Relaxed structures from a DFT study of these cases:
- tricarbonyl(trimethylenemethane)ruthenium adsorbed on a full inhibitor layer of acetylacetone (enol) (bound by Hacac → C5H7O2* + ½ H2; 2.7 per nm²) on bare Co(0001)
- the reaction Ru(tmm)(CO)3 → Ru(tmm)(CO)2* + CO* (Ru(tmm)(CO)3 = tricarbonyl(trimethylenemethane)ruthenium) at a full inhibitor layer of acetylacetone (enol) (bound by Hacac → C5H7O2* + ½ H2; 2.7 per nm²) on bare Co(0001)
- the reaction Ru(tmm)(CO)3 → C7H5O3Ru* + H* (by C-H scission; Ru(tmm)(CO)3 = tricarbonyl(trimethylenemethane)ruthenium) at a full inhibitor layer of acetylacetone (enol) (bound by Hacac → C5H7O2* + ½ H2; 2.7 per nm²) on bare Co(0001)
- the reaction [C5H7O2]* + Ru(tmm)(CO)3 → [C5H7O2]Ru(tmm)(CO)2* + CO (Ru(tmm)(CO)3 = tricarbonyl(trimethylenemethane)ruthenium) at a full inhibitor layer of acetylacetone (enol) (bound by Hacac → C5H7O2* + ½ H2; 2.7 per nm²) on bare Co(0001)
- tricarbonyl(trimethylenemethane)ruthenium adsorbed on a full inhibitor layer of acetylacetone (enol) (bound by Hacac → C5H7O2* + ½ H2; 2.7 per nm²), less one molecule per cell, on bare Co(0001)
- the reaction Ru(tmm)(CO)3 → Ru(tmm)(CO)2* + CO* (Ru(tmm)(CO)3 = tricarbonyl(trimethylenemethane)ruthenium) at a full inhibitor layer of acetylacetone (enol) (bound by Hacac → C5H7O2* + ½ H2; 2.7 per nm²), less one molecule per cell, on bare Co(0001)
- the reaction Ru(tmm)(CO)3 → C7H5O3Ru* + H* (by C-H scission; Ru(tmm)(CO)3 = tricarbonyl(trimethylenemethane)ruthenium) at a full inhibitor layer of acetylacetone (enol) (bound by Hacac → C5H7O2* + ½ H2; 2.7 per nm²), less one molecule per cell, on bare Co(0001)
- the reaction [C5H7O2]* + Ru(tmm)(CO)3 → [C5H7O2]Ru(tmm)(CO)2* + CO (Ru(tmm)(CO)3 = tricarbonyl(trimethylenemethane)ruthenium) at a full inhibitor layer of acetylacetone (enol) (bound by Hacac → C5H7O2* + ½ H2; 2.7 per nm²), less one molecule per cell, on bare Co(0001)

They can include metastable forms and reference structures, such as a clean host or a free molecule. Learned potentials proposed many of the starting structures, and made any amorphous part.

A slab (C22Co112H27O9Ru, net moment 199.9 μB), relaxed in r2SCAN+rVV10 with the first 56 atoms held:
171
Lattice="13.0347 0 0 -6.5174 11.2884 0 0 0 25" pbc="T T F"
Co 3.724 0.537 6
Co 10.242 0.537 6
Co -0.466 1.344 6
Co 6.052 1.344 6
Co 1.862 2.15 6
Co 8.38 2.15 6
Co 4.19 2.957 6
Co 10.707 2.957 6
Co 0 3.763 6
Co 6.517 3.763 6
Co 2.328 4.569 6
Co 8.845 4.569 6
Co -1.862 5.375 6
Co 4.655 5.375 6
Co 0.465 6.182 6
Co 6.983 6.182 6
Co -3.724 6.988 6
Co 2.793 6.988 6
Co -1.397 7.794 6
Co 5.121 7.794 6
Co 0.931 8.601 6
Co 7.448 8.601 6
Co -3.259 9.407 6
Co 3.259 9.407 6
Co -0.931 10.213 6
Co 5.586 10.213 6
Co -5.121 11.02 6
Co 1.397 11.02 6
Co 5.121 0.269 8.001
Co 11.638 0.269 8.001
Co 0.931 1.075 8.001
Co 7.448 1.075 8.001
Co 3.259 1.881 8.001
Co 9.776 1.881 8.001
Co -0.931 2.688 8.001
Co 5.586 2.688 8.001
Co 1.397 3.494 8.001
Co 7.914 3.494 8.001
Co 3.724 4.3 8.001
Co 10.242 4.3 8.001
Co -0.465 5.107 8.001
Co 6.052 5.107 8.001
Co 1.862 5.913 8.001
Co 8.38 5.913 8.001
Co -2.328 6.719 8.001
Co 4.19 6.719 8.001
Co 0 7.526 8.001
Co 6.517 7.526 8.001
Co -4.19 8.332 8.001
Co 2.328 8.332 8.001
Co -1.862 9.138 8.001
Co 4.655 9.138 8.001
Co 0.466 9.945 8.001
Co 6.983 9.945 8.001
Co -3.724 10.751 8.001
Co 2.793 10.751 8.001
Co -0.47 1.343 10.004
Co 8.402 2.148 10.044
Co 1.895 2.163 10.03
Co 10.69 2.972 9.992
Co 6.495 3.741 10.048
Co 8.838 4.572 9.992
Co 4.636 5.381 10.043
Co 6.967 6.206 10.022
Co -3.699 6.992 10.014
Co 7.435 8.605 10.041
Co -3.242 9.416 10.004
Co -0.907 10.236 10.042
Co -5.11 11.007 10.035
Co 1.398 11.008 10.049
Co 3.766 0.547 10.102
Co 10.259 0.554 10.057
Co 6.067 1.368 10.083
Co 4.213 2.948 10.12
Co -0.012 3.792 10.065
Co 2.318 4.581 10.077
Co -1.829 5.379 10.094
Co 2.788 6.983 10.086
Co -1.363 7.779 10.07
Co 5.112 7.808 10.096
Co 0.942 8.57 10.109
Co 3.268 9.397 10.089
Co 5.596 10.197 10.099
Co 0.472 6.171 10.205
Co 0.911 1.083 11.862
Co -0.98 2.633 11.937
Co 7.902 3.513 11.914
Co 6.08 5.078 11.91
Co 8.358 5.901 11.876
Co -4.173 8.356 11.901
Co -1.877 9.166 11.893
Co 2.816 10.784 11.943
Co 11.658 0.294 11.996
Co 7.523 1.091 11.969
Co 1.365 3.49 11.967
Co 3.73 4.315 12.005
Co 10.157 4.316 11.963
Co 4.234 6.661 12.021
Co -2.393 6.769 11.99
Co 6.595 7.507 12.029
Co 0.464 9.959 11.99
Co -3.721 10.747 11.979
Co 5.23 0.242 12.106
Co 3.166 1.86 12.085
Co 9.775 1.9 12.086
Co 1.918 5.884 12.127
Co 2.383 8.346 12.087
Co 4.633 9.148 12.148
Co 7.076 9.974 12.071
Co 5.66 2.672 12.226
Co -0.102 7.528 12.201
Co -0.582 5.011 12.341
O 3.204 0.422 13.621
O 3.865 3.049 13.554
C -0.148 3.118 13.581
C -2.481 5.289 13.57
O 5.185 7.654 13.63
O 0.703 8.839 13.639
O 5.412 10.366 13.618
C 8.973 0.917 13.694
O 0.138 6.242 13.819
H 7.885 0.825 13.884
C 2.366 7.118 13.877
H 2.882 11.197 13.871
C 4.474 0.163 13.989
O 0.992 2.889 13.981
C 6.472 7.599 14.005
C 7.23 8.827 13.979
C 5.38 1.285 14.114
O -2.747 6.379 14.065
C 1.934 8.505 14.051
C 6.675 10.154 14.054
C 4.971 2.662 14.194
Ru 11.011 3.433 14.232
C 1.402 6.065 14.158
H 8.117 3.44 14.446
H 3.317 6.933 14.364
H -4.807 8.74 14.407
H 6.624 5.522 14.471
H -2.336 9.373 14.474
H 6.266 1.071 14.702
C 9.53 1.826 14.728
H 0.553 0.857 14.789
C 6.921 6.482 14.889
C -1.855 10.264 14.892
H 8.007 6.488 14.993
H -0.801 10.036 15.041
H 11.293 0.658 15.104
C 8.948 3.085 15.054
C -5.826 11.105 15.073
H 5.088 4.526 15.216
H 2.698 4.745 15.239
C 2.485 9.232 15.244
H 3.572 9.316 15.19
H -4.767 10.932 15.242
H 2.044 10.221 15.344
C 10.751 1.541 15.408
C 5.33 3.48 15.39
C 1.723 5.217 15.354
H 0.981 4.449 15.524
H 6.376 3.378 15.671
C -1.555 4.247 15.861
H 6.469 6.59 15.884
H -2.317 10.477 15.865
H 6.67 10.93 16.013
H 8.944 3.41 16.089
H 2.231 8.66 16.144
H 4.718 3.129 16.231
H 1.752 5.874 16.232
H 10.83 1.806 16.456
O -1.321 4.775 16.855

A slab (C22Co112H27O9Ru, net moment 200.3 μB), relaxed in r2SCAN+rVV10 with the first 56 atoms held:
171
Lattice="13.0347 0 0 -6.5174 11.2884 0 0 0 25" pbc="T T F"
Co 3.724 0.537 6
Co 10.242 0.537 6
Co -0.466 1.344 6
Co 6.052 1.344 6
Co 1.862 2.15 6
Co 8.38 2.15 6
Co 4.19 2.957 6
Co 10.707 2.957 6
Co 0 3.763 6
Co 6.517 3.763 6
Co 2.328 4.569 6
Co 8.845 4.569 6
Co -1.862 5.375 6
Co 4.655 5.375 6
Co 0.465 6.182 6
Co 6.983 6.182 6
Co -3.724 6.988 6
Co 2.793 6.988 6
Co -1.397 7.794 6
Co 5.121 7.794 6
Co 0.931 8.601 6
Co 7.448 8.601 6
Co -3.259 9.407 6
Co 3.259 9.407 6
Co -0.931 10.213 6
Co 5.586 10.213 6
Co -5.121 11.02 6
Co 1.397 11.02 6
Co 5.121 0.269 8.001
Co 11.638 0.269 8.001
Co 0.931 1.075 8.001
Co 7.448 1.075 8.001
Co 3.259 1.881 8.001
Co 9.776 1.881 8.001
Co -0.931 2.688 8.001
Co 5.586 2.688 8.001
Co 1.397 3.494 8.001
Co 7.914 3.494 8.001
Co 3.724 4.3 8.001
Co 10.242 4.3 8.001
Co -0.465 5.107 8.001
Co 6.052 5.107 8.001
Co 1.862 5.913 8.001
Co 8.38 5.913 8.001
Co -2.328 6.719 8.001
Co 4.19 6.719 8.001
Co 0 7.526 8.001
Co 6.517 7.526 8.001
Co -4.19 8.332 8.001
Co 2.328 8.332 8.001
Co -1.862 9.138 8.001
Co 4.655 9.138 8.001
Co 0.466 9.945 8.001
Co 6.983 9.945 8.001
Co -3.724 10.751 8.001
Co 2.793 10.751 8.001
Co -0.465 1.342 10.026
Co 1.866 2.168 10.027
Co 8.407 2.154 10.049
Co 4.218 2.974 10.041
Co 10.713 2.967 10.033
Co 6.514 3.76 10.026
Co 2.309 4.565 10.032
Co 8.854 4.569 9.998
Co 4.652 5.404 10.021
Co 6.973 6.204 10.022
Co -3.704 6.981 10.024
Co -1.398 7.806 10.037
Co 7.433 8.611 10.034
Co -3.244 9.409 10.035
Co -5.122 11.004 10.045
Co 3.76 0.542 10.061
Co 10.256 0.564 10.073
Co 6.06 1.357 10.122
Co 0.004 3.786 10.1
Co -1.828 5.381 10.087
Co 0.458 6.17 10.106
Co 2.802 6.981 10.076
Co 5.135 7.817 10.139
Co 0.917 8.617 10.075
Co 3.271 9.408 10.074
Co -0.909 10.237 10.13
Co 5.584 10.206 10.109
Co 1.387 11.012 10.061
Co 0.974 1.057 11.903
Co 3.256 1.919 11.896
Co 7.886 3.53 11.914
Co 3.714 4.345 11.911
Co 6.056 5.099 11.92
Co 8.357 5.893 11.889
Co -4.188 8.314 11.882
Co -3.712 10.758 11.939
Co 11.671 0.299 12.006
Co 7.518 1.115 11.964
Co -0.91 2.62 11.985
Co 1.439 3.494 12.041
Co 10.175 4.313 11.962
Co 1.833 5.906 12.031
Co 4.197 6.685 12.041
Co -2.343 6.767 11.997
Co -0.024 7.487 11.991
Co 2.285 8.319 11.965
Co -1.868 9.14 12.004
Co 2.795 10.8 11.955
Co 9.79 1.915 12.12
Co 5.575 2.738 12.101
Co 6.607 7.481 12.088
Co 7.046 9.917 12.086
Co 0.5 9.955 12.082
Co 5.08 0.308 12.215
Co 4.532 9.134 12.168
Co -0.566 5.007 12.347
C -0.028 3.228 13.61
C -2.332 5.36 13.567
O 1.449 7.192 13.551
O -2.095 10.291 13.64
O 5.373 10.354 13.589
O 4.672 7.694 13.683
C 8.937 1.003 13.751
O 5.239 1.631 13.755
H 7.839 1.02 13.928
C 5.969 7.467 13.996
C 6.908 8.571 14.02
C 6.585 9.978 14.045
H 2.748 11.257 13.976
O 1.091 3.065 14.103
O -2.665 6.433 14.075
O 0.625 9.877 14.086
Ru -1.926 3.507 14.241
H 8.18 3.567 14.541
H 5.728 5.402 14.509
H 7.86 8.327 14.485
H 0.672 0.648 14.693
C 9.569 1.913 14.742
H 3.21 5.722 14.832
C 1.72 7.199 14.832
C 6.224 6.295 14.901
C -2.187 10.418 14.92
C 4.772 1.574 14.951
H 7.292 6.092 14.995
C -5.775 10.896 15.014
H 11.322 0.701 15.056
C 9.037 3.187 15.098
H 4.012 3.527 15.125
H -4.724 10.637 15.126
H 1.603 5.1 15.16
H -3.167 8.552 15.23
C 1.052 9.578 15.23
C 10.807 1.595 15.381
C 2.279 5.933 15.371
C 4.389 0.371 15.553
C 1.531 8.306 15.629
H -1.476 8.551 15.612
C 4.691 2.87 15.68
H 5.672 3.353 15.685
C -2.385 9.158 15.688
C -1.327 4.271 15.849
H 7.085 0.261 15.948
H 5.812 6.508 15.896
H 6.778 10.806 15.997
H 9.09 3.498 16.135
C 1.08 10.654 16.291
H 10.917 1.845 16.43
H 2.474 5.989 16.441
H 2.119 10.908 16.524
H 4.15 0.401 16.608
H 4.326 2.753 16.699
H 1.816 8.205 16.668
H -2.609 9.344 16.737
O -0.92 4.785 16.795
H 0.617 10.299 17.214

A slab (C15Co112H21O6, net moment 201 μB), relaxed in r2SCAN+rVV10 with the first 56 atoms held:
154
Lattice="13.0347 0 0 -6.5174 11.2884 0 0 0 25" pbc="T T F"
Co 3.724 0.537 6
Co 10.242 0.537 6
Co -0.466 1.344 6
Co 6.052 1.344 6
Co 1.862 2.15 6
Co 8.38 2.15 6
Co 4.19 2.957 6
Co 10.707 2.957 6
Co 0 3.763 6
Co 6.517 3.763 6
Co 2.328 4.569 6
Co 8.845 4.569 6
Co -1.862 5.375 6
Co 4.655 5.375 6
Co 0.465 6.182 6
Co 6.983 6.182 6
Co -3.724 6.988 6
Co 2.793 6.988 6
Co -1.397 7.794 6
Co 5.121 7.794 6
Co 0.931 8.601 6
Co 7.448 8.601 6
Co -3.259 9.407 6
Co 3.259 9.407 6
Co -0.931 10.213 6
Co 5.586 10.213 6
Co -5.121 11.02 6
Co 1.397 11.02 6
Co 5.121 0.269 8.001
Co 11.638 0.269 8.001
Co 0.931 1.075 8.001
Co 7.448 1.075 8.001
Co 3.259 1.881 8.001
Co 9.776 1.881 8.001
Co -0.931 2.688 8.001
Co 5.586 2.688 8.001
Co 1.397 3.494 8.001
Co 7.914 3.494 8.001
Co 3.724 4.3 8.001
Co 10.242 4.3 8.001
Co -0.465 5.107 8.001
Co 6.052 5.107 8.001
Co 1.862 5.913 8.001
Co 8.38 5.913 8.001
Co -2.328 6.719 8.001
Co 4.19 6.719 8.001
Co 0 7.526 8.001
Co 6.517 7.526 8.001
Co -4.19 8.332 8.001
Co 2.328 8.332 8.001
Co -1.862 9.138 8.001
Co 4.655 9.138 8.001
Co 0.466 9.945 8.001
Co 6.983 9.945 8.001
Co -3.724 10.751 8.001
Co 2.793 10.751 8.001
Co 1.872 2.159 10.033
Co 10.72 2.967 10.044
Co 0.009 3.764 10.044
Co 6.526 3.759 10.048
Co 8.862 4.573 10.04
Co -1.848 5.38 10.041
Co 4.664 5.393 10.039
Co 6.994 6.207 10.048
Co -3.712 6.993 10.043
Co -1.386 7.806 10.05
Co 7.448 8.615 10.05
Co -3.24 9.414 10.046
Co -5.126 11.02 10.048
Co 10.263 0.532 10.058
Co 3.752 0.553 10.059
Co -0.466 1.343 10.061
Co 6.051 1.352 10.113
Co 8.387 2.146 10.051
Co 4.21 2.968 10.053
Co 2.331 4.582 10.055
Co 0.495 6.178 10.066
Co 2.811 6.981 10.096
Co 5.147 7.815 10.124
Co 0.926 8.631 10.059
Co 3.289 9.411 10.067
Co -0.927 10.23 10.116
Co 5.607 10.214 10.143
Co 1.387 11.026 10.101
Co 6.08 5.101 11.932
Co -0.037 7.474 11.942
Co 2.293 8.326 11.944
Co -3.726 10.776 11.927
Co 0.953 1.101 11.952
Co 7.492 1.157 12.028
Co 3.233 1.911 11.955
Co 9.793 1.912 11.954
Co -0.913 2.699 11.968
Co 1.403 3.522 11.976
Co 7.95 3.539 11.958
Co 3.718 4.307 11.951
Co 10.261 4.297 11.985
Co -0.481 5.081 11.965
Co 8.411 5.904 11.959
Co -2.323 6.694 11.967
Co 4.215 6.657 12.038
Co -4.139 8.324 11.954
Co -1.894 9.083 12.047
Co 2.765 10.785 11.996
Co 5.074 0.295 12.122
Co 11.626 0.331 12.064
Co 5.577 2.77 12.07
Co 1.838 5.906 12.135
Co 6.624 7.501 12.089
Co 4.572 9.154 12.141
Co 0.505 9.919 12.109
Co 7.082 9.946 12.097
O 6.013 1.452 13.559
O 1.807 7.311 13.63
O 4.779 7.719 13.619
O -1.114 10.131 13.563
O 5.294 10.397 13.634
O 1.855 10.129 13.715
C 6.061 7.551 14.018
C 6.948 8.694 14.024
C 6.553 10.088 14.022
H 7.911 8.504 14.49
H 0.542 0.791 14.626
H 5.802 5.512 14.591
C 5.998 1.344 14.857
C 2.004 7.425 14.899
C 2.225 9.915 14.931
C -1.09 10.222 14.857
C 6.307 6.409 14.957
C -5.83 11.051 14.969
H 7.373 6.197 15.052
H -4.759 10.858 15.051
H 10.275 0.045 15.213
H 7.132 3.1 15.207
H -0.835 8.155 15.242
H 2.934 5.563 15.253
H -2.49 8.714 15.34
H 5.4 3.292 15.405
H 1.194 5.54 15.433
C 5.737 0.135 15.497
H 8.661 0.677 15.511
C 2.181 8.657 15.538
C 6.235 2.61 15.601
C 2.086 6.137 15.645
C -1.458 8.984 15.593
C 2.786 11.095 15.659
H 5.902 6.658 15.948
H -6.285 10.951 15.963
H 5.738 0.136 16.579
H 2.428 8.617 16.592
H 6.331 2.45 16.673
H 2.198 6.278 16.719
H -1.356 9.095 16.671
H 2.917 10.9 16.722

A slab (C15Co112H21O6, net moment 200.9 μB), relaxed in r2SCAN+rVV10 with the first 56 atoms held:
154
Lattice="13.0347 0 0 -6.5174 11.2884 0 0 0 25" pbc="T T F"
Co 3.724 0.537 6
Co 10.242 0.537 6
Co -0.466 1.344 6
Co 6.052 1.344 6
Co 1.862 2.15 6
Co 8.38 2.15 6
Co 4.19 2.957 6
Co 10.707 2.957 6
Co 0 3.763 6
Co 6.517 3.763 6
Co 2.328 4.569 6
Co 8.845 4.569 6
Co -1.862 5.375 6
Co 4.655 5.375 6
Co 0.465 6.182 6
Co 6.983 6.182 6
Co -3.724 6.988 6
Co 2.793 6.988 6
Co -1.397 7.794 6
Co 5.121 7.794 6
Co 0.931 8.601 6
Co 7.448 8.601 6
Co -3.259 9.407 6
Co 3.259 9.407 6
Co -0.931 10.213 6
Co 5.586 10.213 6
Co -5.121 11.02 6
Co 1.397 11.02 6
Co 5.121 0.269 8.001
Co 11.638 0.269 8.001
Co 0.931 1.075 8.001
Co 7.448 1.075 8.001
Co 3.259 1.881 8.001
Co 9.776 1.881 8.001
Co -0.931 2.688 8.001
Co 5.586 2.688 8.001
Co 1.397 3.494 8.001
Co 7.914 3.494 8.001
Co 3.724 4.3 8.001
Co 10.242 4.3 8.001
Co -0.465 5.107 8.001
Co 6.052 5.107 8.001
Co 1.862 5.913 8.001
Co 8.38 5.913 8.001
Co -2.328 6.719 8.001
Co 4.19 6.719 8.001
Co 0 7.526 8.001
Co 6.517 7.526 8.001
Co -4.19 8.332 8.001
Co 2.328 8.332 8.001
Co -1.862 9.138 8.001
Co 4.655 9.138 8.001
Co 0.466 9.945 8.001
Co 6.983 9.945 8.001
Co -3.724 10.751 8.001
Co 2.793 10.751 8.001
Co 10.252 0.547 10.028
Co -0.448 1.362 10.04
Co 8.395 2.155 10.037
Co 10.709 2.963 10.038
Co 6.517 3.749 10.045
Co 0 3.789 10.043
Co 8.856 4.583 10.03
Co 4.66 5.364 10.044
Co 6.994 6.202 10.05
Co -3.721 7.008 10.04
Co -1.362 7.794 10.049
Co 5.143 7.794 10.041
Co -3.27 9.424 10.049
Co 3.253 9.396 10.044
Co 1.402 11.017 10.046
Co 3.744 0.555 10.126
Co 6.052 1.353 10.059
Co 1.885 2.141 10.073
Co 4.205 2.946 10.133
Co 2.346 4.59 10.063
Co -1.84 5.381 10.052
Co 0.485 6.194 10.145
Co 2.787 6.999 10.056
Co 0.943 8.59 10.13
Co 7.445 8.618 10.109
Co -0.912 10.239 10.058
Co 5.62 10.222 10.056
Co -5.115 11.028 10.131
Co 11.596 0.285 11.931
Co -0.952 2.704 11.94
Co 1.365 3.506 11.922
Co 7.952 3.507 11.948
Co 6.092 5.105 11.931
Co -2.374 6.719 11.934
Co 4.249 6.717 11.938
Co -1.876 9.134 11.908
Co 4.657 9.15 11.921
Co 2.829 10.768 11.939
Co 7.517 1.084 11.952
Co 9.784 1.902 11.976
Co 3.741 4.334 12.035
Co 10.244 4.304 11.964
Co 8.394 5.88 11.955
Co -4.15 8.317 12.014
Co 0.499 9.983 12.022
Co -3.687 10.715 12.041
Co 5.218 0.25 12.087
Co 0.853 1.14 12.054
Co 5.702 2.689 12.095
Co -0.508 5.081 12.064
Co 1.942 5.89 12.099
Co 6.506 7.476 12.063
Co 2.427 8.32 12.104
Co 3.178 1.92 12.165
Co -0.102 7.551 12.169
Co 6.924 9.975 12.169
O 3.502 0.469 13.614
O 3.964 3.15 13.644
O 0.138 6.129 13.631
O 7.399 8.542 13.558
O 0.754 8.785 13.609
O -5.727 11.259 13.68
C 4.77 0.311 14.045
C 5.642 1.464 14.032
C 5.226 2.85 14.027
C 1.402 5.92 14.048
C 1.981 8.434 14.045
C 2.328 7.03 14.051
H 6.616 1.291 14.485
H 3.288 6.809 14.511
H 1.063 3.894 14.615
H 5.715 4.85 14.581
H 2.55 10.415 14.622
H -2.002 9.564 14.653
C 7.564 8.618 14.849
C -5.501 11.102 14.928
H 6.952 3.658 15.024
C 5.879 3.834 14.951
C 1.592 4.773 14.99
C 2.659 9.388 14.981
C -1.52 10.479 15.009
H 2.645 4.525 15.111
H 8.439 6.702 15.059
H 3.723 9.162 15.067
H -0.459 10.282 15.146
H 1.991 1.641 15.335
H 6.731 6.766 15.443
C -5.4 9.83 15.52
H 0.252 1.673 15.583
C 7.673 7.311 15.552
C 1.149 1.063 15.728
H 5.433 3.75 15.952
H 1.164 5.039 15.965
H 2.2 9.314 15.976
H -1.966 10.746 15.976
H 7.907 7.427 16.608
H -5.243 9.793 16.589
H 1.294 0.865 16.788

A slab (C22Co112H27O9Ru, net moment 199.6 μB), relaxed in r2SCAN+rVV10 with the first 56 atoms held:
171
Lattice="13.0347 0 0 -6.5174 11.2884 0 0 0 25" pbc="T T F"
Co 3.724 0.537 6
Co 10.242 0.537 6
Co -0.466 1.344 6
Co 6.052 1.344 6
Co 1.862 2.15 6
Co 8.38 2.15 6
Co 4.19 2.957 6
Co 10.707 2.957 6
Co 0 3.763 6
Co 6.517 3.763 6
Co 2.328 4.569 6
Co 8.845 4.569 6
Co -1.862 5.375 6
Co 4.655 5.375 6
Co 0.465 6.182 6
Co 6.983 6.182 6
Co -3.724 6.988 6
Co 2.793 6.988 6
Co -1.397 7.794 6
Co 5.121 7.794 6
Co 0.931 8.601 6
Co 7.448 8.601 6
Co -3.259 9.407 6
Co 3.259 9.407 6
Co -0.931 10.213 6
Co 5.586 10.213 6
Co -5.121 11.02 6
Co 1.397 11.02 6
Co 5.121 0.269 8.001
Co 11.638 0.269 8.001
Co 0.931 1.075 8.001
Co 7.448 1.075 8.001
Co 3.259 1.881 8.001
Co 9.776 1.881 8.001
Co -0.931 2.688 8.001
Co 5.586 2.688 8.001
Co 1.397 3.494 8.001
Co 7.914 3.494 8.001
Co 3.724 4.3 8.001
Co 10.242 4.3 8.001
Co -0.465 5.107 8.001
Co 6.052 5.107 8.001
Co 1.862 5.913 8.001
Co 8.38 5.913 8.001
Co -2.328 6.719 8.001
Co 4.19 6.719 8.001
Co 0 7.526 8.001
Co 6.517 7.526 8.001
Co -4.19 8.332 8.001
Co 2.328 8.332 8.001
Co -1.862 9.138 8.001
Co 4.655 9.138 8.001
Co 0.466 9.945 8.001
Co 6.983 9.945 8.001
Co -3.724 10.751 8.001
Co 2.793 10.751 8.001
Co 10.252 0.552 10.04
Co -0.475 1.345 10.003
Co 1.886 2.152 10.015
Co 10.705 2.948 10.047
Co 6.528 3.731 10.047
Co 0 3.786 10.003
Co 2.344 4.61 10.045
Co -1.855 5.384 10.025
Co 4.674 5.376 10.032
Co -3.263 9.399 10.041
Co -5.119 11.001 10.019
Co 1.384 11.01 10.028
Co 3.734 0.552 10.064
Co 6.055 1.354 10.105
Co 8.406 2.131 10.085
Co 4.212 2.95 10.129
Co 8.85 4.548 10.057
Co 0.494 6.211 10.101
Co 6.999 6.192 10.057
Co -3.732 6.986 10.054
Co 2.809 6.996 10.081
Co -1.379 7.788 10.068
Co 5.132 7.812 10.089
Co 0.943 8.591 10.096
Co 7.438 8.594 10.072
Co 3.28 9.389 10.086
Co -0.938 10.228 10.076
Co 5.601 10.2 10.109
Co 0.899 1.058 11.866
Co -0.864 2.688 11.922
Co 1.388 3.514 11.855
Co 6.081 5.06 11.914
Co -3.714 10.735 11.947
Co 2.794 10.777 11.889
Co 11.589 0.313 11.992
Co 7.465 1.043 11.996
Co 3.704 4.307 12.006
Co 10.316 4.325 11.991
Co -0.478 5.123 11.964
Co 8.387 5.829 12.017
Co -2.385 6.704 12.015
Co 4.246 6.678 11.989
Co 6.585 7.496 12.047
Co -1.903 9.117 12
Co 0.438 9.984 11.991
Co 5.139 0.278 12.072
Co 3.122 1.904 12.099
Co 9.781 1.92 12.135
Co 5.625 2.702 12.142
Co 7.904 3.489 12.062
Co 1.923 5.91 12.114
Co -0.086 7.56 12.143
Co -4.174 8.308 12.058
Co 2.377 8.337 12.089
Co 7.1 9.974 12.062
Co 4.636 9.199 12.177
C -2.791 7.965 13.388
O 3.551 0.463 13.53
C -1.909 3.486 13.545
C 8.523 1.893 13.646
O 3.342 3.209 13.647
O 0.144 6.14 13.591
O 5.254 7.8 13.61
O 0.736 8.811 13.592
O 5.148 10.585 13.684
O -0.796 3.232 13.992
C 2.31 7.061 14.031
C 6.444 10.508 14.029
C 4.757 0.597 14.101
C 4.587 3.134 14.112
C 1.368 5.969 14.102
C 6.505 7.949 14.07
C 1.946 8.464 14.058
C 7.106 9.258 14.115
O 7.974 0.921 14.153
C 5.303 1.922 14.192
Ru 9.314 3.602 14.221
H 0.234 1.333 14.346
H 3.254 6.86 14.524
H 4.691 5.223 14.587
H 7.014 5.93 14.578
O -2.781 7.99 14.583
H -4.951 9.286 14.583
H 6.239 1.984 14.723
C 0.482 0.377 14.807
H 1.161 3.956 14.837
H -1.598 9.855 14.797
H 2.528 10.405 14.763
H 1.562 0.295 14.921
C 5.03 4.265 14.981
H 6.11 4.264 15.046
C 7.033 6.923 15.018
C 2.586 9.362 15.065
C -1.33 10.862 15.099
C 1.502 4.932 15.168
H 3.63 9.09 15.214
H 8.061 7.16 15.286
H -0.255 10.921 15.256
H 2.526 4.858 15.518
H 0.019 0.37 15.802
H -1.775 4.942 15.788
C 10.178 4.925 15.84
H 11.203 2.438 15.932
H -3.346 5.887 15.913
H 6.42 6.926 15.929
C 10.124 2.512 15.969
H 4.622 4.125 15.99
H 0.866 5.248 16.004
H 2.05 9.25 16.017
C 8.095 3.756 16.147
H -1.832 11.077 16.053
H 9.58 1.594 16.159
C 9.511 3.754 16.3
H 7.575 4.693 16.302
H 7.547 2.852 16.389
